Relaxed structures: P21/c SrBiO3(010) on P213 ZrOS(110)

1 cell of SrBiO3(010) on 1 of ZrOS(110), with [100] along [001]; the film is strained by −3.9% and −4.8% in the plane and +3.7% along its normal. The learned potential PET-MAD placed the film on the substrate, for up to three pairs of terminations. DFT then relaxed up to 6 Å on each side of the interface, with the rest of the substrate held and the rest of the film rigid, and the same atoms of each slab alone.

The interface (16 Bi, 68 O, 20 S, 16 Sr and 20 Zr atoms), relaxed in r2SCAN+rVV10:
140
Lattice="5.708 0 0 0 8.0724 0 0 0 60.48" pbc="T T F"
S 5.125 6.307 7.843
S 0.274 2.587 8.337
O 2.346 5.165 8.615
Zr 4.727 0.52 8.862
O 3.213 1.991 9.155
Zr 3.85 4.045 9.174
Zr 1.07 5.971 9.886
O 0.639 8.054 9.884
Zr 1.822 1.511 10.589
O 5.167 4.804 10.552
S 3.314 7.425 10.641
S 2.386 4.021 11.284
S 5.21 2.026 11.891
O 2.308 1.268 12.605
Zr 4.704 4.633 12.598
S 0.479 6.715 12.601
Zr 3.876 0 13.174
O 3.394 6.054 13.365
O 0.54 4.036 13.856
Zr 1.022 2.018 14.047
O 5.168 0.764 14.62
S 3.327 3.367 14.62
Zr 1.832 5.482 14.62
S 2.381 0 15.289
S 5.235 6.054 15.969
Zr 4.686 0.572 16.638
S 0.473 2.687 16.638
O 2.314 5.291 16.638
Zr 3.876 4.036 17.21
O 3.394 2.018 17.402
O 0.54 0 17.892
Zr 1.022 6.054 18.084
Zr 1.832 1.446 18.656
O 5.168 4.8 18.656
S 3.327 7.404 18.656
S 2.381 4.036 19.325
S 5.235 2.018 20.005
O 2.314 1.254 20.674
Zr 4.686 4.609 20.674
S 0.473 6.723 20.674
Zr 3.876 0 21.246
O 3.394 6.054 21.438
O 0.54 4.036 21.928
Zr 1.028 2.027 22.097
O 5.17 0.774 22.678
S 3.329 3.365 22.682
Zr 1.836 5.485 22.72
S 2.374 0.013 23.388
S 5.249 6.073 24.026
Zr 4.691 0.542 24.681
S 0.508 2.676 24.678
O 2.323 5.312 24.73
Zr 3.924 4.07 25.255
O 3.523 2.006 25.526
O 0.428 0.004 26.056
Zr 1.014 6.022 26.257
Zr 1.776 1.478 26.593
O 5.125 4.834 26.683
S 3.243 7.492 26.879
S 2.404 3.951 27.276
O 0.816 6.206 28.38
O 1.01 1.532 28.465
Bi 4.528 5.747 28.858
Bi 4.577 1.657 29.066
O 5.016 3.722 29.713
Sr 1.663 3.758 29.934
Sr 1.684 7.746 30.014
O 4.651 7.816 30
O 3.117 2.038 31.028
O 3.097 5.425 31.171
O 0.368 1.604 31.497
O 0.35 5.952 31.602
Sr 4.709 3.764 32.161
O 2.404 7.773 32.582
Sr 4.828 7.828 32.584
Bi 1.961 1.742 32.75
Bi 1.951 5.768 32.824
O 1.37 3.764 33.07
O 3.649 2.145 33.871
O 3.757 5.314 34.034
O 0.905 1.276 34.491
O 0.791 6.182 34.655
Sr 2.045 3.779 35.454
O 4.147 7.718 35.526
Bi 4.792 5.792 35.85
Bi 4.795 1.755 35.851
O 5.443 3.869 36.177
Sr 1.836 7.8 36.248
O 3.083 5.409 37.039
O 2.978 2.234 37.213
O 0.122 6.274 37.663
O 0.231 1.369 37.833
Sr 4.691 3.766 38.628
O 2.589 7.904 38.699
Bi 1.94 1.756 39.025
Bi 1.94 5.793 39.025
O 1.294 3.681 39.349
Sr 4.898 7.819 39.421
O 3.649 2.145 40.22
O 3.757 5.314 40.383
O 0.905 1.276 40.84
O 0.791 6.182 41.004
Sr 2.045 3.779 41.802
O 4.147 7.718 41.874
Bi 4.795 1.755 42.2
Bi 4.792 5.792 42.199
O 5.443 3.869 42.526
Sr 1.836 7.8 42.597
O 3.083 5.409 43.388
O 2.978 2.234 43.562
O 0.122 6.274 44.012
O 0.231 1.369 44.182
Sr 4.691 3.766 44.976
O 2.589 7.904 45.048
Bi 1.94 1.756 45.374
Bi 1.94 5.793 45.373
O 1.294 3.681 45.697
Sr 4.898 7.819 45.77
O 3.649 2.145 46.569
O 3.757 5.314 46.732
O 0.905 1.276 47.189
O 0.791 6.182 47.353
Sr 1.998 3.855 48.129
O 4.077 7.73 48.147
Bi 4.811 1.758 48.517
Bi 4.754 5.826 48.566
O 5.367 3.88 48.866
Sr 1.8 7.771 48.941
O 2.978 2.291 49.71
O 2.976 5.432 49.82
O 0.104 6.385 50.231
O 0.36 1.445 50.583
O 2.611 7.907 51.309
Sr 4.901 3.834 51.411
Bi 2.193 1.849 51.539
Bi 2.162 5.795 51.867
O 1.514 3.689 52.102
Sr 4.941 7.823 52.057
O 3.888 1.937 52.635
O 4.023 5.687 52.662

The strained slab of P21/c SrBiO3(010) alone (16 Bi, 48 O and 16 Sr atoms), relaxed in r2SCAN+rVV10:
80
Lattice="5.708 0 0 0 8.0724 0 0 0 38.4" pbc="T T F"
Bi 5.264 5.686 7.018
O 1.573 5.78 7.18
O 1.396 1.461 7.486
Bi 5.2 1.512 8.155
Sr 2.253 3.683 8.208
O 5.138 3.946 8.241
O 4.783 7.387 8.19
Sr 2.252 7.522 8.71
O 3.154 2.054 9.861
O 3.032 5.316 9.939
O 0.257 1.516 10.271
O 0.308 6.105 10.521
Sr 4.788 3.872 10.82
O 2.524 7.774 11.362
Bi 1.994 1.759 11.5
Bi 1.959 5.752 11.586
Sr 4.926 7.849 11.762
O 1.331 3.75 11.908
O 3.672 2.166 12.667
O 3.78 5.335 12.83
O 0.929 1.298 13.286
O 0.815 6.204 13.45
Sr 2.068 3.801 14.249
O 4.171 7.74 14.321
Bi 4.818 1.777 14.647
Bi 4.816 5.814 14.645
O 5.466 3.891 14.973
Sr 1.859 7.822 15.043
O 3.106 5.43 15.834
O 3.001 2.256 16.008
O 0.145 6.296 16.459
O 0.255 1.391 16.628
Sr 4.714 3.788 17.423
O 2.612 7.926 17.494
Bi 1.964 1.778 17.821
Bi 1.963 5.815 17.82
O 1.318 3.703 18.144
Sr 4.922 7.84 18.216
O 3.672 2.166 19.015
O 3.78 5.335 19.179
O 0.929 1.298 19.635
O 0.815 6.204 19.799
Sr 2.068 3.801 20.598
O 4.171 7.74 20.67
Bi 4.818 1.777 20.995
Bi 4.816 5.814 20.994
O 5.466 3.891 21.322
Sr 1.859 7.822 21.392
O 3.106 5.43 22.183
O 3.001 2.256 22.357
O 0.145 6.296 22.807
O 0.255 1.391 22.977
Sr 4.714 3.788 23.772
O 2.612 7.926 23.843
Bi 1.964 1.778 24.17
Bi 1.963 5.815 24.169
O 1.318 3.703 24.493
Sr 4.922 7.84 24.565
O 3.672 2.166 25.364
O 3.78 5.335 25.527
O 0.929 1.298 25.984
O 0.815 6.204 26.148
Sr 2.022 3.877 26.925
O 4.1 7.752 26.942
Bi 4.834 1.779 27.312
Bi 4.777 5.848 27.362
O 5.391 3.901 27.662
Sr 1.823 7.793 27.736
O 3.002 2.313 28.505
O 3 5.454 28.616
O 0.128 6.407 29.026
O 0.383 1.467 29.378
O 2.635 7.929 30.104
Sr 4.924 3.856 30.207
Bi 2.217 1.871 30.335
Bi 2.186 5.816 30.663
O 1.538 3.711 30.897
Sr 4.965 7.845 30.853
O 3.911 1.959 31.431
O 4.046 5.709 31.457

The interface (16 Bi, 68 O, 20 S, 16 Sr and 20 Zr atoms), relaxed in r2SCAN+rVV10:
140
Lattice="5.708 0 0 0 8.0724 0 0 0 60.48" pbc="T T F"
S 5.125 6.307 7.457
S 0.274 2.587 7.951
O 2.346 5.165 8.229
Zr 4.727 0.52 8.476
O 3.213 1.991 8.769
Zr 3.85 4.045 8.789
Zr 1.07 5.971 9.5
O 0.639 8.054 9.498
Zr 1.822 1.511 10.203
O 5.167 4.804 10.166
S 3.314 7.425 10.255
S 2.386 4.021 10.898
S 5.21 2.026 11.505
O 2.308 1.268 12.219
Zr 4.704 4.633 12.212
S 0.479 6.715 12.215
Zr 3.876 0 12.788
O 3.394 6.054 12.98
O 0.54 4.036 13.47
Zr 1.022 2.018 13.662
O 5.168 0.764 14.234
S 3.327 3.367 14.234
Zr 1.832 5.482 14.234
S 2.381 0 14.903
S 5.235 6.054 15.583
Zr 4.686 0.572 16.252
S 0.473 2.687 16.252
O 2.314 5.291 16.252
Zr 3.876 4.036 16.824
O 3.394 2.018 17.016
O 0.54 0 17.506
Zr 1.022 6.054 17.698
Zr 1.832 1.446 18.27
O 5.168 4.8 18.27
S 3.327 7.404 18.27
S 2.381 4.036 18.939
S 5.235 2.018 19.619
O 2.314 1.254 20.288
Zr 4.686 4.609 20.288
S 0.473 6.723 20.288
Zr 3.876 0 20.86
O 3.394 6.054 21.052
O 0.54 4.036 21.542
Zr 1.018 2.012 21.746
O 5.15 0.784 22.324
S 3.334 3.355 22.299
Zr 1.831 5.477 22.255
S 2.368 0.017 23.004
S 5.202 6.091 23.556
O 2.317 5.297 24.229
Zr 4.658 0.594 24.366
S 0.5 2.657 24.362
Zr 3.897 4.102 24.907
O 3.477 2.053 25.219
Zr 0.983 6.042 25.595
O 0.385 8.059 25.735
O 5.145 4.913 26.275
Zr 1.835 1.45 26.428
S 3.139 7.338 26.506
S 2.213 4.148 26.908
O 0.523 1.539 28.103
O 3.235 1.76 28.087
Sr 4.747 3.726 28.475
Sr 4.597 8.058 29.276
Bi 1.798 5.976 29.357
Bi 1.902 1.929 29.66
O 1.176 3.846 29.836
O 3.776 5.663 29.833
O 2.285 8.038 30.038
O 3.664 2.558 30.74
O 0.757 1.621 31.424
O 0.981 6.086 31.393
O 4.262 8.019 32.079
Sr 1.899 3.916 32.239
Bi 4.74 5.874 32.36
Bi 4.69 1.891 32.52
Sr 1.823 7.899 32.809
O 5.321 3.809 32.912
O 2.969 2.254 33.67
O 2.861 5.423 33.833
O 0.005 1.386 34.289
O 0.119 6.291 34.453
Sr 4.574 3.889 35.252
O 2.471 7.828 35.324
Bi 1.824 1.864 35.65
Bi 1.826 5.902 35.648
O 1.175 3.978 35.976
Sr 4.783 7.91 36.046
O 3.535 5.518 36.838
O 3.64 2.343 37.012
O 0.788 6.383 37.462
O 0.679 1.478 37.632
Sr 1.928 3.876 38.426
O 4.029 8.014 38.498
Bi 4.678 1.866 38.824
Bi 4.679 5.902 38.823
O 5.324 3.791 39.147
Sr 1.72 7.928 39.22
O 2.969 2.254 40.019
O 2.861 5.423 40.182
O 0.005 1.386 40.638
O 0.119 6.291 40.802
Sr 4.574 3.889 41.601
O 2.471 7.828 41.673
Bi 1.824 1.864 41.999
Bi 1.826 5.902 41.997
O 1.175 3.978 42.325
Sr 4.783 7.91 42.395
O 3.535 5.518 43.187
O 3.64 2.343 43.36
O 0.788 6.383 43.811
O 0.679 1.478 43.98
Sr 1.928 3.876 44.775
O 4.029 8.014 44.846
Bi 4.678 1.866 45.173
Bi 4.679 5.902 45.172
O 5.324 3.791 45.496
Sr 1.72 7.928 45.568
O 2.969 2.254 46.367
O 2.861 5.423 46.531
O 0.005 1.386 46.987
O 0.119 6.291 47.151
O 2.509 7.838 47.907
Sr 4.635 3.919 47.976
Bi 1.841 5.939 48.333
Bi 1.869 1.829 48.358
O 1.305 3.966 48.573
Sr 4.781 7.905 48.681
O 3.568 5.549 49.477
O 3.78 2.246 49.571
O 0.741 6.472 50.091
O 0.846 1.597 50.835
O 3.954 7.929 50.935
Sr 1.889 3.978 51.011
O 5.242 4.06 51.288
Bi 4.631 1.918 51.492
Bi 4.61 5.998 51.514
Sr 1.795 7.693 52.103
O 2.857 5.568 52.402
O 5.605 6.806 53.027

The strained slab of P21/c SrBiO3(010) alone (16 Bi, 48 O and 16 Sr atoms), relaxed in r2SCAN+rVV10:
80
Lattice="5.708 0 0 0 8.0724 0 0 0 38.4" pbc="T T F"
O 3.303 1.748 6.737
O 0.214 1.504 6.968
Sr 4.662 3.583 7.378
Bi 1.717 6.074 7.957
Bi 1.827 1.855 8.06
O 1.337 3.893 8.191
O 3.728 5.734 8.181
Sr 4.586 0.048 8.255
O 2.227 8.026 8.774
O 3.63 2.509 9.427
O 0.732 1.72 10.012
O 0.955 6.063 9.975
Sr 1.92 3.89 10.733
O 4.295 8.02 10.823
Bi 4.749 5.878 11.135
Bi 4.7 1.933 11.162
Sr 1.813 7.97 11.373
O 5.388 3.835 11.601
O 2.956 2.257 12.303
O 2.848 5.426 12.466
O 5.7 1.389 12.923
O 0.106 6.295 13.087
Sr 4.561 3.892 13.886
O 2.458 7.831 13.958
Bi 1.81 1.867 14.283
Bi 1.813 5.905 14.282
O 1.163 3.982 14.609
Sr 4.77 7.913 14.68
O 3.522 5.521 15.471
O 3.627 2.346 15.645
O 0.775 6.386 16.095
O 0.666 1.482 16.265
Sr 1.915 3.879 17.06
O 4.016 8.017 17.131
Bi 4.665 1.869 17.457
Bi 4.666 5.906 17.457
O 5.311 3.794 17.781
Sr 1.707 7.931 17.853
O 2.956 2.257 18.652
O 2.848 5.426 18.815
O 5.7 1.389 19.272
O 0.106 6.295 19.436
Sr 4.561 3.892 20.235
O 2.458 7.831 20.306
Bi 1.81 1.867 20.632
Bi 1.813 5.905 20.631
O 1.163 3.982 20.958
Sr 4.77 7.913 21.029
O 3.522 5.521 21.82
O 3.627 2.346 21.994
O 0.775 6.386 22.444
O 0.666 1.482 22.614
Sr 1.915 3.879 23.409
O 4.016 8.017 23.48
Bi 4.665 1.869 23.806
Bi 4.666 5.906 23.806
O 5.311 3.794 24.13
Sr 1.707 7.931 24.202
O 2.956 2.257 25.001
O 2.848 5.426 25.164
O 5.7 1.389 25.621
O 0.106 6.295 25.785
O 2.496 7.841 26.541
Sr 4.622 3.922 26.609
Bi 1.856 1.832 26.991
Bi 1.828 5.942 26.967
O 1.292 3.969 27.206
Sr 4.768 7.908 27.315
O 3.555 5.553 28.111
O 3.767 2.25 28.205
O 0.728 6.476 28.724
O 0.833 1.6 29.469
Sr 1.876 3.981 29.645
O 3.942 7.932 29.568
O 5.229 4.063 29.921
Bi 4.618 1.921 30.126
Bi 4.597 6.002 30.148
Sr 1.782 7.696 30.736
O 2.844 5.571 31.035
O 5.592 6.809 31.661
